Relaxed crystal structures

TlBiTi2O6 (I4mm), relaxed in r2SCAN:
{"group": "I4mm", "cell": {"a": 5.426, "c": 9.532}, "sites": [["Tl", "2a", 0, 0, 0.55], ["Bi", "2a", 0, 0, 0.1198], ["Ti", "4b", 0, 0.5, 0.309], ["O", "4b", 0, 0.5, 0.4883], ["O", "8c", 0.2407, 0.2407, 0.253]]}

AgBiTi2O6 (I4mm), relaxed in r2SCAN:
{"group": "I4mm", "cell": {"a": 5.366, "c": 8.836}, "sites": [["Ag", "2a", 0, 0, 0.54], ["Bi", "2a", 0, 0, 0.0854], ["Ti", "4b", 0, 0.5, 0.2889], ["O", "4b", 0, 0.5, 0.4854], ["O", "8c", 0.2427, 0.2427, 0.2339]]}

KBiTi2O6 (P4mm), relaxed in PBEsol:
{"group": "P4mm", "cell": {"a": 5.486, "c": 4.117}, "sites": [["Bi", "1a", 0, 0, 0.19], ["K", "1b", 0.5, 0.5, 0.0633], ["Ti", "2c", 0.5, 0, 0.5925], ["O", "2c", 0.5, 0, 0.0182], ["O", "4d", 0.2403, 0.2403, 0.5112]]}

RbBiTi2O6 (P4mm), relaxed in PBEsol:
{"group": "P4mm", "cell": {"a": 5.525, "c": 4.188}, "sites": [["Bi", "1a", 0, 0, 0.205], ["Rb", "1b", 0.5, 0.5, 0.0552], ["Ti", "2c", 0.5, 0, 0.5985], ["O", "2c", 0.5, 0, 0.0142], ["O", "4d", 0.2388, 0.2388, 0.5154]]}

RbBiTi2O6 (R3), relaxed in PBEsol:
{"group": "R3", "cell": {"a": 5.574, "c": 14.032}, "sites": [["Rb", "3a", 0, 0, 0.263], ["Bi", "3a", 0, 0, 0.7968], ["Ti", "3a", 0, 0, 0.0232], ["Ti", "3a", 0, 0, 0.5108], ["O", "9b", 0.1361, 0.33, 0.0865], ["O", "9b", 0.6562, 0.8379, 0.5763]]}

KBiTi2O6 (Pmc21), relaxed in PBEsol:
{"group": "Pmc2_1", "cell": {"a": 7.777, "b": 5.531, "c": 5.653}, "sites": [["Bi", "2a", 0, 0.7844, 0.07], ["K", "2b", 0.5, 0.7586, 0.0019], ["Ti", "4c", 0.2582, 0.7394, 0.5153], ["O", "2a", 0, 0.7767, 0.4594], ["O", "2b", 0.5, 0.7404, 0.4911], ["O", "4c", 0.2298, 0.5065, 0.2282], ["O", "4c", 0.2369, 0.0034, 0.7186]]}

NaBiTi2O6 (Pm), relaxed in PBEsol:
{"group": "Pm", "cell": {"a": 5.47, "b": 7.628, "c": 5.53, "beta": 90.43}, "sites": [["Bi", "1a", 0.749, 0, 0.065], ["Na", "1a", 0.2628, 0, 0.5448], ["Na", "1b", 0.7485, 0.5, 0.0217], ["Bi", "1b", 0.2569, 0.5, 0.5553], ["Ti", "2c", 0.7546, 0.2485, 0.5265], ["Ti", "2c", 0.2485, 0.2477, 0.0259], ["O", "1a", 0.8288, 0, 0.4695], ["O", "1a", 0.1865, 0, 0.9859], ["O", "1b", 0.6971, 0.5, 0.5112], ["O", "1b", 0.3246, 0.5, 0.9576], ["O", "2c", 0.4912, 0.2132, 0.2649], ["O", "2c", 0.5446, 0.2098, 0.7721], ["O", "2c", 0.0455, 0.28, 0.7122], ["O", "2c", 0.985, 0.2818, 0.2153]]}

AgBiTi2O6 (Cm), relaxed in r2SCAN:
{"group": "Cm", "cell": {"a": 11.176, "b": 7.63, "c": 7.778, "beta": 133.48}, "sites": [["Ag", "2a", 0.005, 0, 0.005], ["Ag", "2a", 0.4702, 0, 0.4669], ["Bi", "2a", 0.4666, 0, 0.9148], ["Bi", "2a", 0.9418, 0, 0.4333], ["Ti", "4b", 0.2247, 0.2588, 0.4771], ["Ti", "4b", 0.24, 0.2452, -0.0207], ["O", "2a", 0.2234, 0, 0.0028], ["O", "2a", 0.2433, 0, 0.4871], ["O", "2a", 0.8028, 0, 0.5706], ["O", "2a", 0.8096, 0, 0.0501], ["O", "4b", 0.0087, 0.2822, 0.2797], ["O", "4b", 0.0195, 0.2953, 0.7567], ["O", "4b", 0.2521, 0.2921, 0.2556], ["O", "4b", 0.2756, 0.2203, 0.7762]]}
